Relaxed structures: I-42d MgSiAs2(110) on Pnma SrZnO2(101)

2 cells of MgSiAs2(110) on 2 of SrZnO2(101), with [1-11] along [010]; the film is strained by −1.5% and −3.4% in the plane and +2.0% along its normal. The learned potential PET-MAD placed the film on the substrate, for up to three pairs of terminations. DFT then relaxed up to 6 Å on each side of the interface, with the rest of the substrate held and the rest of the film rigid, and the same atoms of each slab alone.

The interface (44 As, 22 Mg, 64 O, 22 Si, 32 Sr and 32 Zn atoms), relaxed in r2SCAN+rVV10:
216
Lattice="-6.6658 0 0 -3.3329 -12.7135 0 0 0 57.6" pbc="T T F"
Zn -7.5 -5.378 7.199
Zn -4.167 -5.378 7.199
O -5.833 -4.453 7.581
O -2.5 -4.453 7.581
Sr -7.498 -11.981 7.735
Sr -4.165 -11.981 7.735
O -7.501 -7.136 7.761
O -4.168 -7.136 7.761
O -9.165 -10.104 8.077
O -5.832 -10.104 8.077
O -5.833 -0.959 8.1
O -2.5 -0.959 8.1
Zn -7.498 -8.973 8.171
Zn -4.165 -8.973 8.171
Sr -4.167 -2.807 8.729
Sr -0.834 -2.807 8.729
Sr -5.833 -6.665 9.545
Sr -2.5 -6.665 9.545
Zn -5.832 -0.498 10.059
Zn -2.499 -0.498 10.059
O -7.501 -8.464 10.231
O -4.168 -8.464 10.231
O -7.499 -12.152 10.255
O -4.166 -12.152 10.255
O -7.499 -4.969 10.582
O -4.166 -4.969 10.582
O -5.834 -2.299 10.718
O -2.501 -2.299 10.718
Sr -9.166 -10.282 10.818
Sr -5.833 -10.282 10.818
Zn -5.832 -4.217 11.306
Zn -2.499 -4.217 11.306
Zn -7.499 -7.971 12.103
Zn -4.166 -7.971 12.103
Sr -4.166 -1.899 12.629
Sr -0.833 -1.899 12.629
O -7.499 -9.902 12.711
O -4.166 -9.902 12.711
O -5.833 -7.211 12.851
O -2.5 -7.211 12.851
O -5.833 -3.809 13.227
O -2.5 -3.809 13.227
O -5.833 -0.041 13.267
O -2.5 -0.041 13.267
Zn -7.499 -11.703 13.445
Zn -4.166 -11.703 13.445
Sr -7.499 -5.606 13.985
Sr -4.166 -5.606 13.985
Sr -5.833 -9.269 14.61
Sr -2.5 -9.269 14.61
Zn -5.833 -3.172 15.149
Zn -2.5 -3.172 15.149
O -4.166 -2.121 15.327
O -0.833 -2.121 15.327
O -7.499 -11.067 15.367
O -4.166 -11.067 15.367
O -7.499 -7.665 15.743
O -4.166 -7.665 15.743
O -5.833 -4.974 15.883
O -2.5 -4.974 15.883
Sr -5.833 -0.263 15.965
Sr -2.5 -0.263 15.965
Zn -5.833 -6.905 16.492
Zn -2.5 -6.905 16.492
Zn -7.499 -10.608 17.258
Zn -4.166 -10.608 17.258
Sr -7.499 -4.537 17.785
Sr -4.166 -4.537 17.785
O -7.499 -12.539 17.867
O -4.166 -12.539 17.867
O -9.165 -9.849 18.007
O -5.833 -9.849 18.007
O -5.833 -6.447 18.383
O -2.5 -6.447 18.383
O -5.833 -2.679 18.423
O -2.5 -2.679 18.423
Zn -4.166 -1.628 18.601
Zn -0.833 -1.628 18.601
Sr -7.499 -8.244 19.141
Sr -4.166 -8.244 19.141
Sr -9.165 -11.907 19.765
Sr -5.833 -11.907 19.765
Zn -5.833 -5.81 20.305
Zn -2.5 -5.81 20.305
O -7.499 -4.759 20.483
O -4.166 -4.759 20.483
O -4.166 -0.991 20.523
O -0.833 -0.991 20.523
O -7.499 -10.303 20.899
O -4.166 -10.303 20.899
O -5.833 -7.612 21.039
O -2.5 -7.612 21.039
Sr -5.833 -2.901 21.121
Sr -2.5 -2.901 21.121
Zn -5.837 -9.555 21.634
Zn -9.162 -9.559 21.656
Zn -0.835 -0.555 22.428
Zn -4.171 -0.545 22.421
Sr -4.155 -7.274 22.937
Sr -7.508 -7.221 22.925
O -0.83 -2.488 23.004
O -9.162 -12.509 23.124
O -5.844 -12.526 23.127
O -4.171 -2.495 23.096
O -5.843 -9.122 23.528
O -2.488 -9.087 23.532
O -5.789 -5.329 23.522
O -2.522 -5.317 23.496
Zn -4.161 -4.334 23.485
Zn -7.482 -4.287 23.698
Sr -7.502 -10.894 24.263
Sr -4.175 -10.894 24.255
Sr -5.847 -1.927 24.988
Sr -2.481 -1.929 24.985
Zn -5.841 -8.448 25.42
O -4.168 -7.365 25.507
O -7.481 -7.329 25.478
Zn -2.517 -8.527 25.614
O -7.478 -3.835 25.604
O -0.89 -0.178 25.867
O -9.16 -10.409 25.977
O -4.19 -0.256 26.024
Sr -5.813 -5.503 26.125
Sr -2.498 -5.525 26.054
O -4.108 -3.583 26.174
O -5.801 -10.164 26.344
Zn -9.221 -12.151 26.639
Zn -5.877 -12.164 26.745
Mg -4.233 -3.073 28.082
Mg -5.859 -9.51 28.198
As -8.301 -8.484 28.214
As -6.799 -2.397 28.29
As -4.025 -5.634 28.918
As -5.422 -11.938 29.101
Si -0.102 -0.377 29.198
Si -1.952 -6.601 29.312
As -8.781 -11.775 30.534
Mg -2.545 -9.207 30.672
As -7.262 -5.401 30.712
As -5.069 -8.597 30.811
Mg -0.876 -2.848 30.814
As -3.403 -2.285 30.789
Si -6.668 -12.687 30.903
Si -5.093 -6.268 30.876
As -5.696 -11.762 32.813
As -4.102 -5.392 32.794
Mg -9.9 -12.485 32.865
Si -5.851 -9.434 32.874
Si -4.189 -3.07 32.877
As -8.106 -8.797 33.038
Mg -1.681 -6.226 32.954
As -6.404 -2.343 33.09
As -4.767 -8.743 34.871
As -3.1 -2.386 34.871
Mg -6.673 -12.555 35.037
Si -2.538 -9.411 35.033
Mg -5.006 -6.199 35.037
Si -0.871 -3.054 35.033
As -9.099 -11.724 35.199
As -7.433 -5.368 35.199
As -8.262 -8.547 37
As -6.596 -2.191 37
Si -3.367 -12.59 37.168
Mg -5.836 -9.378 37.161
Si -1.701 -6.233 37.168
Mg -4.17 -3.021 37.161
As -5.599 -11.924 37.327
As -3.933 -5.567 37.327
As -8.933 -11.921 39.129
As -7.267 -5.564 39.129
Si -6.704 -12.589 39.291
Mg -2.507 -9.377 39.295
Si -5.037 -6.232 39.291
Mg -0.84 -3.02 39.295
As -4.933 -8.546 39.456
As -3.267 -2.189 39.456
As -5.763 -11.726 41.258
As -4.096 -5.369 41.258
Mg -3.336 -12.556 41.419
Si -5.867 -9.412 41.426
Mg -1.67 -6.199 41.419
Si -4.2 -3.055 41.426
As -8.099 -8.745 41.585
As -6.433 -2.389 41.585
As -4.767 -8.743 43.387
As -3.1 -2.386 43.387
Si -2.538 -9.411 43.548
Si -0.871 -3.054 43.548
Mg -6.673 -12.555 43.553
Mg -5.006 -6.199 43.553
As -9.099 -11.724 43.714
As -7.433 -5.368 43.714
As -8.273 -8.556 45.535
As -6.607 -2.199 45.535
Si -3.388 -12.594 45.659
Mg -5.831 -9.392 45.663
Si -1.722 -6.237 45.659
Mg -4.164 -3.035 45.663
As -5.623 -11.945 45.849
As -3.956 -5.588 45.849
As -8.926 -11.895 47.577
As -7.259 -5.538 47.577
Si -6.718 -12.625 47.835
Si -5.051 -6.268 47.835
Mg -9.105 -9.353 47.924
Mg -7.438 -2.996 47.924
As -4.915 -8.601 47.985
As -3.248 -2.244 47.985
Si -6.384 -9.553 49.501
Si -4.718 -3.197 49.501
Mg -1.927 -6.364 49.607
Mg -0.26 -0.007 49.607
As -6.038 -11.814 49.937
As -4.371 -5.457 49.937
As -8.258 -8.787 50.391
As -6.591 -2.43 50.391

The strained slab of I-42d MgSiAs2(110) alone (44 As, 22 Mg and 22 Si atoms), relaxed in r2SCAN+rVV10:
88
Lattice="-6.6658 0 0 -3.3329 -12.7135 0 0 0 35.84" pbc="T T F"
As -8.33 -8.745 6.797
As -6.664 -2.388 6.797
As -5.708 -12.226 7.283
As -4.041 -5.869 7.283
Mg -6.023 -9.63 7.568
Mg -4.357 -3.273 7.568
Si -1.919 -6.745 7.712
Si -0.253 -0.388 7.712
As -8.929 -11.933 9.209
As -7.262 -5.576 9.209
Mg -9.091 -9.344 9.301
Mg -7.425 -2.987 9.301
Si -6.691 -12.655 9.372
Si -5.024 -6.299 9.372
As -4.881 -8.612 9.629
As -3.215 -2.255 9.629
As -5.755 -11.802 11.363
As -4.088 -5.445 11.363
Mg -3.303 -12.585 11.54
Mg -1.636 -6.229 11.54
Si -5.842 -9.487 11.569
Si -4.175 -3.13 11.569
As -8.072 -8.803 11.681
As -6.406 -2.446 11.681
As -4.73 -8.794 13.505
As -3.064 -2.437 13.505
Mg -6.636 -12.607 13.671
Si -2.501 -9.462 13.667
Mg -4.97 -6.25 13.671
Si -0.834 -3.105 13.667
As -9.062 -11.776 13.832
As -7.396 -5.419 13.832
As -8.226 -8.598 15.634
As -6.559 -2.242 15.634
Si -3.331 -12.641 15.802
Mg -5.799 -9.429 15.795
Si -1.664 -6.284 15.802
Mg -4.133 -3.072 15.795
As -5.563 -11.975 15.961
As -3.896 -5.618 15.961
As -8.896 -11.972 17.763
As -7.23 -5.615 17.763
Si -6.667 -12.64 17.924
Mg -9.136 -9.428 17.929
Si -5.001 -6.283 17.924
Mg -7.469 -3.071 17.929
As -4.896 -8.597 18.09
As -3.23 -2.24 18.09
As -5.726 -11.777 19.891
As -4.06 -5.42 19.891
Mg -9.966 -12.607 20.053
Si -5.83 -9.463 20.059
Mg -8.299 -6.251 20.053
Si -4.164 -3.106 20.059
As -8.062 -8.797 20.219
As -6.396 -2.44 20.219
As -4.73 -8.794 22.02
As -3.064 -2.437 22.02
Mg -6.636 -12.607 22.186
Si -2.501 -9.462 22.182
Mg -4.97 -6.25 22.186
Si -0.834 -3.105 22.182
As -9.062 -11.776 22.348
As -7.396 -5.419 22.348
As -8.236 -8.607 24.169
As -6.57 -2.251 24.169
Si -3.351 -12.645 24.293
Mg -5.794 -9.443 24.296
Si -1.685 -6.289 24.293
Mg -4.128 -3.086 24.296
As -5.586 -11.996 24.483
As -3.919 -5.64 24.483
As -8.889 -11.946 26.211
As -7.223 -5.59 26.211
Si -6.681 -12.676 26.468
Si -5.015 -6.319 26.468
Mg -9.068 -9.404 26.558
As -4.878 -8.652 26.619
Mg -7.402 -3.047 26.558
As -3.211 -2.296 26.619
Si -6.347 -9.605 28.135
Si -4.681 -3.248 28.135
Mg -1.89 -6.415 28.24
Mg -0.223 -0.058 28.24
As -6.001 -11.865 28.571
As -4.335 -5.508 28.571
As -8.221 -8.838 29.024
As -6.555 -2.481 29.024

The interface (44 As, 22 Mg, 64 O, 22 Si, 32 Sr and 32 Zn atoms), relaxed in r2SCAN+rVV10:
216
Lattice="-6.6658 0 0 -3.3329 -12.7135 0 0 0 56" pbc="T T F"
Sr -5.832 -4.034 6.595
Sr -2.499 -4.034 6.595
Zn -9.164 -10.532 6.744
Zn -5.831 -10.532 6.744
O -7.498 -9.488 6.768
O -4.165 -9.488 6.768
O -7.5 -5.764 6.803
O -4.167 -5.764 6.803
Sr -5.833 -7.651 7.344
Sr -2.5 -7.651 7.344
O -4.167 -2.413 7.328
O -0.834 -2.413 7.328
O -9.168 -12.218 7.45
O -5.835 -12.218 7.45
Zn -5.834 -1.371 7.744
Zn -2.501 -1.371 7.744
Zn -7.499 -5.418 8.746
Zn -4.167 -5.418 8.746
Sr -7.5 -11.968 9.237
Sr -4.167 -11.968 9.237
O -7.502 -7.275 9.291
O -4.169 -7.275 9.291
O -5.833 -4.584 9.329
O -2.5 -4.584 9.329
O -5.834 -1.155 9.781
O -2.501 -1.155 9.781
O -9.165 -10.067 9.866
O -5.832 -10.067 9.866
Zn -7.498 -9.071 10.001
Zn -4.165 -9.071 10.001
Sr -4.167 -2.894 10.452
Sr -0.834 -2.894 10.452
Sr -5.833 -6.657 11.207
Sr -2.5 -6.657 11.207
Zn -5.833 -0.535 11.705
Zn -2.5 -0.535 11.705
O -7.499 -12.197 11.883
O -4.166 -12.197 11.883
O -7.499 -8.429 11.923
O -4.166 -8.429 11.923
O -7.499 -5.027 12.299
O -4.166 -5.027 12.299
O -5.833 -2.336 12.439
O -2.5 -2.336 12.439
Sr -9.165 -10.338 12.521
Sr -5.833 -10.338 12.521
Zn -5.833 -4.267 13.047
Zn -2.5 -4.267 13.047
Zn -7.499 -7.971 13.814
Zn -4.166 -7.971 13.814
Sr -4.166 -1.899 14.34
Sr -0.833 -1.899 14.34
O -7.499 -9.902 14.422
O -4.166 -9.902 14.422
O -5.833 -7.211 14.562
O -2.5 -7.211 14.562
O -5.833 -3.809 14.938
O -2.5 -3.809 14.938
O -5.833 -0.041 14.978
O -2.5 -0.041 14.978
Zn -7.499 -11.703 15.156
Zn -4.166 -11.703 15.156
Sr -7.499 -5.606 15.696
Sr -4.166 -5.606 15.696
Sr -5.833 -9.269 16.32
Sr -2.5 -9.269 16.32
Zn -5.833 -3.172 16.86
Zn -2.5 -3.172 16.86
O -4.166 -2.121 17.038
O -0.833 -2.121 17.038
O -7.499 -11.067 17.078
O -4.166 -11.067 17.078
O -7.499 -7.665 17.454
O -4.166 -7.665 17.454
O -5.833 -4.974 17.594
O -2.5 -4.974 17.594
Sr -5.833 -0.263 17.676
Sr -2.5 -0.263 17.676
Zn -5.833 -6.905 18.203
Zn -2.5 -6.905 18.203
Zn -7.499 -10.608 18.969
Zn -4.166 -10.608 18.969
Sr -7.499 -4.537 19.495
Sr -4.166 -4.537 19.495
O -7.499 -12.539 19.578
O -4.166 -12.539 19.578
O -9.165 -9.849 19.718
O -5.833 -9.849 19.718
O -5.833 -6.447 20.093
O -2.5 -6.447 20.093
O -5.833 -2.679 20.133
O -2.5 -2.679 20.133
Zn -4.166 -1.628 20.312
Zn -0.833 -1.628 20.312
Sr -7.513 -8.231 20.804
Sr -4.162 -8.22 20.763
Sr -9.158 -11.953 21.621
Sr -5.831 -11.982 21.571
Zn -5.848 -5.761 21.943
Zn -2.481 -5.767 21.977
O -4.17 -4.794 22.146
O -7.492 -4.742 22.062
O -0.836 -0.993 22.186
O -4.146 -1.107 22.332
O -4.153 -10.226 22.606
O -7.547 -10.172 22.747
O -2.493 -7.551 22.729
O -5.86 -7.539 22.701
Sr -2.486 -2.981 22.817
Sr -5.813 -2.954 22.854
Zn -5.792 -9.408 23.198
Zn -2.597 -9.357 23.367
Zn -0.841 -0.678 24.148
Zn -4.146 -0.723 24.299
O -0.834 -2.541 24.445
O -9.178 -12.335 24.495
Sr -4.191 -6.885 24.455
O -5.822 -12.345 24.576
Sr -7.493 -6.966 24.587
O -2.463 -5.083 24.805
O -5.823 -5.142 25.045
O -5.718 -8.975 25.121
Sr -7.5 -10.709 25.281
O -2.611 -8.851 25.435
O -4.39 -2.334 25.386
Zn -7.48 -4.112 25.479
Sr -4.142 -10.968 25.689
Zn -4.088 -4.221 25.665
As -5.851 -8.757 27.157
Mg -5.033 -1.784 27.155
Mg -3.067 -8.296 27.338
As -1.007 -2.405 27.329
As -3.32 -5.535 27.734
As -8.283 -11.844 27.929
Si -1.241 -4.488 28.132
Si -6.318 -10.614 28.453
As -4.901 -12.193 29.475
As -6.617 -5.819 29.522
Si -4.432 -4.997 29.761
As -4.422 -2.66 29.788
Mg -1.93 -2.022 29.812
Si -9.433 -11.356 29.873
As -2.755 -9.022 29.896
Mg -6.911 -8.39 29.86
As -3.455 -5.829 31.724
As -8.403 -12.223 31.782
Mg -5.926 -11.477 31.82
Si -3.57 -8.144 31.907
Mg -7.645 -5.094 31.862
Si -5.209 -1.834 31.862
As -5.77 -8.889 32.103
As -0.774 -2.521 32.068
As -2.463 -8.87 33.858
As -4.13 -2.513 33.858
Mg -9.369 -11.414 34.024
Si -6.9 -8.202 34.02
Mg -4.369 -5.057 34.024
Si -1.9 -1.845 34.02
As -5.129 -12.245 34.185
As -6.795 -5.888 34.185
As -5.959 -9.066 35.987
As -0.959 -2.709 35.987
Mg -3.533 -8.235 36.148
Mg -5.199 -1.878 36.148
Si -6.063 -11.38 36.155
Si -7.73 -5.023 36.155
As -8.295 -12.046 36.314
As -3.296 -5.689 36.314
As -4.963 -12.049 38.116
As -6.629 -5.692 38.116
Si -9.399 -11.381 38.278
Mg -6.869 -8.236 38.282
Si -4.4 -5.024 38.278
Mg -1.869 -1.879 38.282
As -2.629 -9.067 38.443
As -4.296 -2.71 38.443
As -8.459 -12.244 40.244
As -3.459 -5.887 40.244
Mg -6.032 -11.413 40.406
Si -3.563 -8.201 40.413
Mg -7.699 -5.057 40.406
Si -5.23 -1.845 40.413
As -5.795 -8.867 40.572
As -0.796 -2.511 40.572
As -2.463 -8.87 42.374
As -4.13 -2.513 42.374
Mg -9.369 -11.414 42.54
Si -6.9 -8.202 42.535
Mg -4.369 -5.057 42.54
Si -1.9 -1.845 42.535
As -5.129 -12.245 42.701
As -6.795 -5.888 42.701
As -5.969 -9.057 44.522
As -0.97 -2.7 44.522
Si -6.084 -11.375 44.646
Mg -3.527 -8.221 44.649
Si -7.75 -5.019 44.646
Mg -5.194 -1.864 44.649
As -8.318 -12.024 44.836
As -3.319 -5.668 44.836
As -4.956 -12.074 46.564
As -6.622 -5.718 46.564
Si -9.414 -11.345 46.821
Si -4.414 -4.988 46.821
Mg -6.801 -8.26 46.911
Mg -1.802 -1.903 46.911
As -2.611 -9.012 46.972
As -4.277 -2.655 46.972
Si -4.08 -8.059 48.488
Si -5.747 -1.703 48.488
Mg -6.289 -11.249 48.594
Mg -1.289 -4.892 48.594
As -8.733 -12.156 48.924
As -3.734 -5.799 48.924
As -5.954 -8.826 49.378
As -0.955 -2.469 49.378
